Relaxed structures: P4/nmm BiOCl(001) on Pm-3m SrZrO3(100)

5 cells of BiOCl(001) on 4 of SrZrO3(100), with [2-10] along [010]; the film is strained by −4.9% and −4.9% in the plane and +7.1% along its normal. The learned potential PET-MAD placed the film on the substrate, for up to three pairs of terminations. DFT then relaxed up to 6 Å on each side of the interface, with the rest of the substrate held and the rest of the film rigid, and the same atoms of each slab alone.

The interface (30 Bi, 30 Cl, 90 O, 20 Sr and 20 Zr atoms), relaxed in r2SCAN+rVV10:
190
Lattice="8.2797 0 0 0 8.2797 0 0 0 56" pbc="T T F"
O 0.002 2.064 6.703
Zr 2.068 2.065 6.69
O 4.141 2.064 6.703
Zr 6.207 2.065 6.69
O 2.075 4.136 6.702
O 6.215 4.136 6.702
O 0.002 6.204 6.703
Zr 2.068 6.205 6.69
O 4.141 6.204 6.703
Zr 6.207 6.205 6.69
O 2.075 8.276 6.702
O 6.215 8.276 6.702
Sr 4.132 4.134 8.523
Sr 8.272 4.134 8.523
Sr 4.132 8.274 8.523
Sr 8.272 8.274 8.523
O 2.075 2.068 8.643
O 6.215 2.068 8.643
O 2.075 6.208 8.643
O 6.215 6.208 8.643
O 0.004 2.07 10.73
Zr 2.071 2.069 10.735
O 4.144 2.07 10.73
Zr 6.21 2.069 10.735
O 2.084 4.139 10.732
O 6.224 4.139 10.732
O 0.004 6.21 10.73
Zr 2.071 6.209 10.735
O 4.144 6.21 10.73
Zr 6.21 6.209 10.735
O 2.084 8.279 10.732
O 6.224 8.279 10.732
Sr 0 0 12.781
Sr 4.14 0 12.781
O 2.07 2.07 12.781
O 6.21 2.07 12.781
Sr 0 4.14 12.781
Sr 4.14 4.14 12.781
O 2.07 6.21 12.781
O 6.21 6.21 12.781
O 2.07 0 14.851
O 6.21 0 14.851
O 0 2.07 14.851
Zr 2.07 2.07 14.851
O 4.14 2.07 14.851
Zr 6.21 2.07 14.851
O 2.07 4.14 14.851
O 6.21 4.14 14.851
O 0 6.21 14.851
Zr 2.07 6.21 14.851
O 4.14 6.21 14.851
Zr 6.21 6.21 14.851
Sr 0 0 16.92
Sr 4.14 0 16.92
O 2.07 2.07 16.92
O 6.21 2.07 16.92
Sr 0 4.14 16.92
Sr 4.14 4.14 16.92
O 2.07 6.21 16.92
O 6.21 6.21 16.92
O 2.07 0 18.99
O 6.21 0 18.99
O 0 2.07 18.99
Zr 2.07 2.07 18.99
O 4.14 2.07 18.99
Zr 6.21 2.07 18.99
O 2.07 4.14 18.99
O 6.21 4.14 18.99
O 0 6.21 18.99
Zr 2.07 6.21 18.99
O 4.14 6.21 18.99
Zr 6.21 6.21 18.99
Sr 0.023 0.089 20.994
Sr 8.194 4.104 21.004
Sr 4.165 4.208 20.986
Sr 4.066 8.274 20.992
O 1.954 1.918 21.062
O 6.349 2.171 21.064
O 6.099 6.004 21.061
O 2.287 6.336 21.059
O 4.13 2.536 22.921
O 1.618 4.159 22.911
O 0.018 6.642 22.878
O 5.763 8.254 22.912
Zr 2.108 6.18 23.131
Zr 6.266 6.169 23.14
O 8.276 1.626 23.248
Zr 6.22 2.012 23.157
Zr 2.098 2.064 23.151
O 2.512 0.012 23.283
O 6.644 4.11 23.309
O 4.163 5.78 23.331
Sr 0.09 8.058 24.933
Sr 4.21 3.876 24.978
Sr 0.242 4.153 24.99
Sr 4.381 8.122 24.978
O 5.795 1.863 25.144
O 2.139 2.489 25.147
O 1.74 6.146 25.142
O 6.437 6.526 25.141
Cl 3.411 1.437 27.99
Cl 6.731 3.18 27.971
Cl 1.722 4.75 28.021
Cl 4.982 6.44 27.987
Cl 0.075 8.112 28.016
Bi 5.86 0.652 29.456
Bi 0.912 2.31 29.456
Bi 4.21 3.957 29.495
Bi 7.523 5.605 29.46
Bi 2.564 7.263 29.458
O 1.733 0.643 30.784
O 7.526 1.478 30.774
O 5.045 2.298 30.784
O 2.56 3.126 30.791
O 0.074 3.959 30.778
O 5.871 4.786 30.783
O 3.385 5.609 30.788
O 0.896 6.438 30.784
O 6.691 7.274 30.774
O 4.214 8.096 30.777
Bi 3.38 1.466 32.107
Bi 6.704 3.122 32.103
Bi 1.724 4.791 32.108
Bi 5.047 6.447 32.103
Bi 0.072 8.099 32.088
Cl 5.869 0.645 33.54
Cl 0.901 2.301 33.54
Cl 4.213 3.957 33.54
Cl 7.525 5.613 33.54
Cl 2.557 7.269 33.54
Cl 3.385 1.474 35.894
Cl 6.697 3.13 35.894
Cl 1.729 4.786 35.894
Cl 5.041 6.442 35.894
Cl 0.073 8.098 35.894
Bi 5.866 0.648 37.327
Bi 0.898 2.304 37.327
Bi 4.21 3.959 37.327
Bi 7.521 5.615 37.327
Bi 2.554 7.271 37.327
O 1.726 0.647 38.652
O 7.521 1.474 38.651
O 5.038 2.303 38.652
O 2.553 3.13 38.651
O 0.07 3.959 38.652
O 5.865 4.786 38.651
O 3.382 5.615 38.652
O 0.897 6.442 38.651
O 6.693 7.271 38.652
O 4.209 8.098 38.651
Bi 3.385 1.475 39.976
Bi 6.696 3.131 39.976
Bi 1.729 4.787 39.976
Bi 5.04 6.443 39.976
Bi 0.073 8.099 39.976
Cl 5.869 0.645 41.411
Cl 0.901 2.301 41.411
Cl 4.213 3.957 41.411
Cl 7.525 5.613 41.411
Cl 2.557 7.269 41.411
Cl 3.385 1.474 43.765
Cl 6.697 3.13 43.765
Cl 1.729 4.786 43.765
Cl 5.041 6.442 43.765
Cl 0.073 8.098 43.765
Bi 5.864 0.65 45.208
Bi 0.896 2.307 45.208
Bi 4.208 3.962 45.208
Bi 7.52 5.618 45.208
Bi 2.552 7.274 45.208
O 1.724 0.648 46.526
O 7.519 1.477 46.524
O 5.035 2.304 46.526
O 2.552 3.132 46.524
O 0.068 3.96 46.526
O 5.863 4.788 46.524
O 3.38 5.616 46.526
O 0.896 6.444 46.524
O 6.691 7.272 46.526
O 4.207 8.1 46.524
Bi 3.379 1.476 47.847
Bi 6.691 3.132 47.847
Bi 1.723 4.788 47.847
Bi 5.035 6.444 47.847
Bi 0.067 8.1 47.847
Cl 5.863 0.647 49.319
Cl 0.896 2.303 49.319
Cl 4.207 3.959 49.319
Cl 7.519 5.615 49.319
Cl 2.551 7.271 49.319

The strained slab of P4/nmm BiOCl(001) alone (30 Bi, 30 Cl and 30 O atoms), relaxed in r2SCAN+rVV10:
90
Lattice="8.2797 0 0 0 8.2797 0 0 0 34.56" pbc="T T F"
Cl 3.397 1.469 6.619
Cl 6.709 3.125 6.619
Cl 1.741 4.781 6.619
Cl 5.053 6.437 6.619
Cl 0.085 8.092 6.62
Bi 5.882 0.64 8.089
Bi 0.914 2.296 8.089
Bi 4.226 3.952 8.089
Bi 7.538 5.608 8.089
Bi 2.57 7.264 8.09
O 1.742 0.64 9.407
O 7.538 1.468 9.407
O 5.054 2.296 9.407
O 2.57 3.124 9.407
O 0.086 3.952 9.407
O 5.882 4.78 9.407
O 3.398 5.608 9.407
O 0.914 6.436 9.407
O 6.71 7.264 9.407
O 4.226 8.092 9.407
Bi 3.398 1.469 10.726
Bi 6.71 3.124 10.726
Bi 1.742 4.78 10.726
Bi 5.054 6.436 10.726
Bi 0.086 8.092 10.726
Cl 5.882 0.64 12.168
Cl 0.914 2.296 12.168
Cl 4.226 3.952 12.168
Cl 7.538 5.608 12.168
Cl 2.57 7.264 12.168
Cl 3.399 1.47 14.522
Cl 6.71 3.125 14.522
Cl 1.743 4.781 14.522
Cl 5.054 6.437 14.522
Cl 0.087 8.093 14.522
Bi 5.879 0.643 15.956
Bi 0.911 2.299 15.956
Bi 4.223 3.955 15.956
Bi 7.535 5.611 15.956
Bi 2.567 7.266 15.956
O 1.739 0.642 17.281
O 7.534 1.469 17.279
O 5.051 2.298 17.281
O 2.567 3.125 17.279
O 0.083 3.954 17.281
O 5.878 4.781 17.279
O 3.395 5.61 17.281
O 0.911 6.437 17.279
O 6.707 7.266 17.281
O 4.223 8.093 17.279
Bi 3.398 1.47 18.604
Bi 6.71 3.126 18.604
Bi 1.742 4.782 18.604
Bi 5.054 6.438 18.604
Bi 0.086 8.094 18.604
Cl 5.882 0.64 20.039
Cl 0.914 2.296 20.039
Cl 4.226 3.952 20.039
Cl 7.538 5.608 20.039
Cl 2.57 7.264 20.039
Cl 3.399 1.47 22.394
Cl 6.71 3.125 22.394
Cl 1.743 4.781 22.394
Cl 5.054 6.437 22.394
Cl 0.087 8.093 22.394
Bi 5.877 0.646 23.836
Bi 0.909 2.302 23.836
Bi 4.221 3.958 23.836
Bi 7.533 5.613 23.836
Bi 2.565 7.269 23.836
O 1.737 0.643 25.154
O 7.533 1.472 25.153
O 5.049 2.299 25.154
O 2.565 3.128 25.153
O 0.081 3.955 25.154
O 5.877 4.784 25.153
O 3.393 5.611 25.154
O 0.909 6.439 25.153
O 6.705 7.267 25.154
O 4.221 8.095 25.153
Bi 3.393 1.471 26.476
Bi 6.704 3.127 26.476
Bi 1.737 4.783 26.476
Bi 5.048 6.439 26.476
Bi 0.081 8.095 26.476
Cl 5.877 0.642 27.947
Cl 0.909 2.298 27.947
Cl 4.221 3.954 27.947
Cl 7.533 5.61 27.947
Cl 2.565 7.266 27.947

The interface (30 Bi, 30 Cl, 90 O, 20 Sr and 20 Zr atoms), relaxed in r2SCAN+rVV10:
190
Lattice="8.2797 0 0 0 8.2797 0 0 0 56" pbc="T T F"
O 2.052 2.053 6.666
O 6.191 2.053 6.666
O 2.052 6.193 6.666
O 6.191 6.193 6.666
Sr 0.012 0.011 6.977
Sr 4.152 0.011 6.977
Sr 0.012 4.151 6.977
Sr 4.152 4.151 6.977
Zr 2.069 2.069 8.691
O 4.137 2.063 8.748
Zr 6.209 2.069 8.691
O 8.277 2.063 8.748
O 2.067 4.137 8.747
O 6.207 4.137 8.747
Zr 2.069 6.209 8.691
O 4.137 6.203 8.748
Zr 6.209 6.209 8.691
O 8.277 6.203 8.748
O 2.067 8.277 8.747
O 6.207 8.277 8.747
O 2.069 2.069 10.823
O 6.209 2.069 10.823
O 2.069 6.209 10.823
O 6.209 6.209 10.823
Sr 0 4.137 10.883
Sr 4.14 4.137 10.883
Sr 0 8.277 10.883
Sr 4.14 8.277 10.883
O 2.07 0 12.878
O 6.21 0 12.878
O 0 2.07 12.878
Zr 2.07 2.07 12.878
O 4.14 2.07 12.878
Zr 6.21 2.07 12.878
O 2.07 4.14 12.878
O 6.21 4.14 12.878
O 0 6.21 12.878
Zr 2.07 6.21 12.878
O 4.14 6.21 12.878
Zr 6.21 6.21 12.878
Sr 0 0 14.948
Sr 4.14 0 14.948
O 2.07 2.07 14.948
O 6.21 2.07 14.948
Sr 0 4.14 14.948
Sr 4.14 4.14 14.948
O 2.07 6.21 14.948
O 6.21 6.21 14.948
O 2.07 0 17.018
O 6.21 0 17.018
O 0 2.07 17.018
Zr 2.07 2.07 17.018
O 4.14 2.07 17.018
Zr 6.21 2.07 17.018
O 2.07 4.14 17.018
O 6.21 4.14 17.018
O 0 6.21 17.018
Zr 2.07 6.21 17.018
O 4.14 6.21 17.018
Zr 6.21 6.21 17.018
Sr 0 0 19.088
Sr 4.14 0 19.088
O 2.07 2.07 19.088
O 6.21 2.07 19.088
Sr 0 4.14 19.088
Sr 4.14 4.14 19.088
O 2.07 6.21 19.088
O 6.21 6.21 19.088
O 6.653 0.004 21.044
O 1.626 8.275 21.039
Zr 2.061 2.058 21.134
Zr 6.224 2.063 21.134
O 0.007 2.529 21.076
O 8.273 5.75 21.076
Zr 2.055 6.218 21.134
Zr 6.218 6.221 21.134
O 4.146 1.655 21.217
O 2.486 4.136 21.23
O 5.792 4.143 21.226
O 4.133 6.625 21.217
Sr 8.277 0 23.226
O 1.875 1.834 23.206
O 6.471 1.906 23.206
O 1.809 6.383 23.206
O 6.409 6.434 23.206
Sr 4.141 4.14 23.337
Sr 8.278 4.141 23.256
Sr 4.138 0 23.384
O 4.165 2.137 24.932
O 2.05 4.115 24.913
O 6.229 4.164 24.919
O 4.115 6.142 24.93
Zr 2.071 2.036 25.156
Zr 6.257 2.085 25.155
Zr 2.022 6.196 25.155
Zr 6.208 6.242 25.156
O 6.101 0.03 25.332
O 2.181 8.249 25.344
O 0.031 2.073 25.416
O 8.249 6.206 25.418
Cl 3.253 1.7 27.994
Cl 6.579 3.254 27.995
Cl 1.706 5.026 27.994
Cl 5.032 6.582 27.992
Cl 0.002 0.001 28.074
Bi 5.811 0.814 29.464
Bi 0.815 2.47 29.46
Bi 4.143 4.141 29.467
Bi 7.469 5.811 29.459
Bi 2.473 7.466 29.462
O 4.141 0.001 30.787
O 1.655 0.839 30.781
O 7.443 1.653 30.782
O 4.97 2.481 30.782
O 2.483 3.312 30.781
O 0.002 4.141 30.786
O 5.803 4.969 30.781
O 3.316 5.801 30.782
O 0.84 6.628 30.781
O 6.631 7.442 30.781
Bi 0.003 0.001 32.106
Bi 3.321 1.66 32.1
Bi 6.624 3.321 32.099
Bi 1.661 4.961 32.098
Bi 4.964 6.621 32.099
Cl 5.798 0.829 33.54
Cl 0.831 2.485 33.54
Cl 4.142 4.141 33.54
Cl 7.454 5.797 33.54
Cl 2.486 7.453 33.54
Cl 0.003 0.002 35.895
Cl 3.315 1.658 35.895
Cl 6.627 3.314 35.895
Cl 1.659 4.97 35.895
Cl 4.971 6.626 35.895
Bi 5.795 0.831 37.328
Bi 0.827 2.487 37.328
Bi 4.139 4.143 37.328
Bi 7.451 5.799 37.328
Bi 2.483 7.455 37.328
O 4.139 0.002 38.652
O 1.655 0.831 38.653
O 7.451 1.658 38.652
O 4.967 2.487 38.653
O 2.483 3.314 38.652
O -0.001 4.143 38.653
O 5.795 4.97 38.652
O 3.311 5.799 38.653
O 0.827 6.626 38.652
O 6.623 7.455 38.653
Bi 0.002 0.003 39.976
Bi 3.314 1.659 39.976
Bi 6.626 3.315 39.976
Bi 1.658 4.971 39.976
Bi 4.97 6.627 39.976
Cl 5.798 0.829 41.412
Cl 0.831 2.485 41.412
Cl 4.142 4.141 41.412
Cl 7.454 5.797 41.412
Cl 2.486 7.453 41.412
Cl 0.003 0.002 43.766
Cl 3.315 1.658 43.766
Cl 6.627 3.314 43.766
Cl 1.659 4.97 43.766
Cl 4.971 6.626 43.766
Bi 5.793 0.834 45.209
Bi 0.825 2.49 45.209
Bi 4.137 4.146 45.209
Bi 7.449 5.802 45.209
Bi 2.481 7.458 45.209
O 4.137 0.005 46.525
O 1.653 0.832 46.526
O 7.449 1.661 46.525
O 4.965 2.488 46.526
O 2.481 3.316 46.525
O 8.277 4.144 46.526
O 5.793 4.972 46.525
O 3.309 5.8 46.526
O 0.825 6.628 46.525
O 6.621 7.456 46.526
Bi 8.276 0.004 47.848
Bi 3.309 1.66 47.848
Bi 6.621 3.316 47.848
Bi 1.653 4.972 47.848
Bi 4.965 6.628 47.848
Cl 5.793 0.831 49.32
Cl 0.825 2.487 49.32
Cl 4.137 4.143 49.32
Cl 7.449 5.799 49.32
Cl 2.481 7.455 49.32
